Relaxed point defects in Pa2AuAl3 (P63/mmc)

Each is one defect in a periodic cell, named by the atoms that it adds and removes. Nearby atoms may have rearranged, and its site needn't be the most stable one. Unless it was free, the lattice is the bulk crystal's, which may come from another functional.

One Pa vacancy (Al24Au8Pa15, net moment 4.3 μB), relaxed in r2SCAN:
47
Lattice="-5.6355 0 8.4853 -5.6355 0 -8.4853 5.6355 -9.761 0" pbc="T T T"
Al -1.446 -8.906 -6.382
Al -2.803 -6.56 -6.383
Al -4.267 -4.043 -6.367
Al -5.636 -1.676 -6.365
Pa 0 -6.508 -4.974
Pa -2.819 -1.622 -5.002
Au 0 -9.76 -4.258
Au -2.809 -4.879 -4.254
Pa -2.803 -8.128 -3.488
Pa -5.636 -3.255 -3.464
Al -4.25 -5.712 -2.157
Al 0 -8.08 -2.122
Al -1.353 -5.733 -2.126
Al 1.353 -5.733 -2.126
Al -2.819 -3.197 -2.123
Al -7.087 -0.835 -2.118
Al -4.184 -0.835 -2.118
Al -1.458 -0.841 -2.124
Pa 0 -3.259 -0.769
Pa -2.834 -8.121 -0.737
Pa 2.834 -8.121 -0.737
Pa -5.636 -3.281 -0.744
Au -5.636 -9.742 -0.008
Au -8.431 -4.891 -0.013
Au -2.84 -4.891 -0.013
Au -5.636 -0.003 0.009
Pa 0 -6.518 0.772
Pa -8.449 -1.617 0.768
Pa -2.822 -1.617 0.768
Al -4.19 -8.906 2.104
Al -1.47 -8.913 2.129
Al 1.47 -8.913 2.129
Al -2.833 -6.56 2.102
Al -6.994 -4.052 2.094
Al -4.277 -4.052 2.094
Al -1.369 -4.043 2.118
Al -5.636 -1.693 2.121
Pa 0 -6.51 3.505
Pa -2.816 -1.622 3.484
Au -2.827 -4.879 4.231
Au -5.636 -0.008 4.242
Pa -2.832 -8.128 4.997
Pa -5.636 -3.283 4.992
Al 0 -8.109 6.33
Al -1.386 -5.712 6.328
Al -2.816 -3.197 6.363
Al -4.178 -0.841 6.361

One Au vacancy (Al24Au7Pa16, net moment 2.7 μB), relaxed in r2SCAN:
47
Lattice="-5.6355 0 8.4853 -5.6355 0 -8.4853 5.6355 -9.761 0" pbc="T T T"
Al -1.438 -8.929 -6.396
Al -2.819 -6.56 -6.352
Al -4.273 -4.04 -6.358
Al -5.638 -1.662 -6.396
Pa 0.003 -6.508 -5.002
Pa -2.823 -1.618 -5.007
Au -2.823 -4.88 -4.243
Au -5.634 -0.004 -4.229
Pa -2.823 -8.143 -3.478
Pa -5.635 -3.258 -3.496
Al 0.001 -8.074 -2.123
Al -4.273 -5.721 -2.127
Al -1.357 -5.724 -2.125
Al 1.358 -5.725 -2.124
Al -2.819 -3.201 -2.133
Al -7.09 -0.847 -2.13
Al -4.181 -0.844 -2.128
Al -1.438 -0.832 -2.089
Pa -2.815 -8.139 -0.765
Pa 2.815 -8.132 -0.764
Pa -5.634 -3.259 -0.762
Pa -0.003 -3.258 -0.762
Au -2.819 -4.877 0
Au 2.816 -4.884 0
Au -5.639 0 0
Pa -5.638 -6.503 0.762
Pa 0.001 -6.502 0.762
Pa -8.451 -1.622 0.765
Pa -2.821 -1.629 0.764
Al -4.196 -8.924 2.09
Al -1.454 -8.914 2.13
Al 1.455 -8.917 2.128
Al -2.816 -6.558 2.124
Al -6.993 -4.037 2.125
Al -4.278 -4.036 2.124
Al -1.362 -4.04 2.128
Al -5.635 -1.687 2.123
Pa 0.001 -6.503 3.496
Pa -2.816 -1.623 3.478
Au 0.002 -9.757 4.229
Au -2.811 -4.88 4.243
Pa -2.816 -8.138 5.008
Pa -5.632 -3.253 5.002
Al -0.002 -8.099 6.396
Al -1.362 -5.721 6.358
Al -2.816 -3.203 6.361
Al -4.196 -0.837 6.396

One Al vacancy (Al23Au8Pa16), relaxed in r2SCAN:
47
Lattice="-5.6355 0 8.4853 -5.6355 0 -8.4853 5.6355 -9.761 0" pbc="T T T"
Al -1.456 -8.917 -6.364
Al -2.818 -6.559 -6.364
Al -4.283 -4.046 -6.364
Al -5.638 -1.694 -6.364
Pa 0.022 -6.52 -5.014
Pa -2.818 -1.631 -5.002
Au -2.818 -4.876 -4.241
Au -5.645 -0.004 -4.243
Pa -2.818 -8.114 -3.473
Pa -5.639 -3.252 -3.485
Al 0 -8.074 -2.121
Al -4.275 -5.72 -2.119
Al -1.36 -5.72 -2.119
Al 1.36 -5.72 -2.123
Al -2.818 -3.187 -2.127
Al -7.094 -0.834 -2.115
Al -4.177 -0.834 -2.128
Al -1.459 -0.834 -2.128
Pa 2.818 -8.114 -0.77
Pa -5.632 -3.252 -0.757
Pa -0.003 -3.252 -0.757
Pa -2.818 -8.122 -0.733
Au -8.453 -4.876 -0.002
Au -2.818 -4.879 -0.014
Au -5.626 -0.004 0
Au -0.01 -0.004 0
Pa -5.614 -6.52 0.772
Pa -0.022 -6.52 0.772
Pa -8.453 -1.631 0.759
Pa -2.818 -1.632 0.758
Al -4.155 -8.894 2.121
Al -1.481 -8.894 2.121
Al 1.456 -8.917 2.121
Al -4.233 -4.09 2.121
Al -1.403 -4.09 2.121
Al -6.988 -4.046 2.121
Al -5.633 -1.694 2.121
Pa -0.022 -6.52 3.471
Pa -2.818 -1.632 3.485
Au -5.626 -0.004 4.242
Au -2.818 -4.879 4.256
Pa -2.818 -8.122 4.976
Pa -5.632 -3.252 5
Al 0 -8.074 6.364
Al -1.36 -5.72 6.362
Al -2.818 -3.187 6.369
Al -4.177 -0.834 6.37
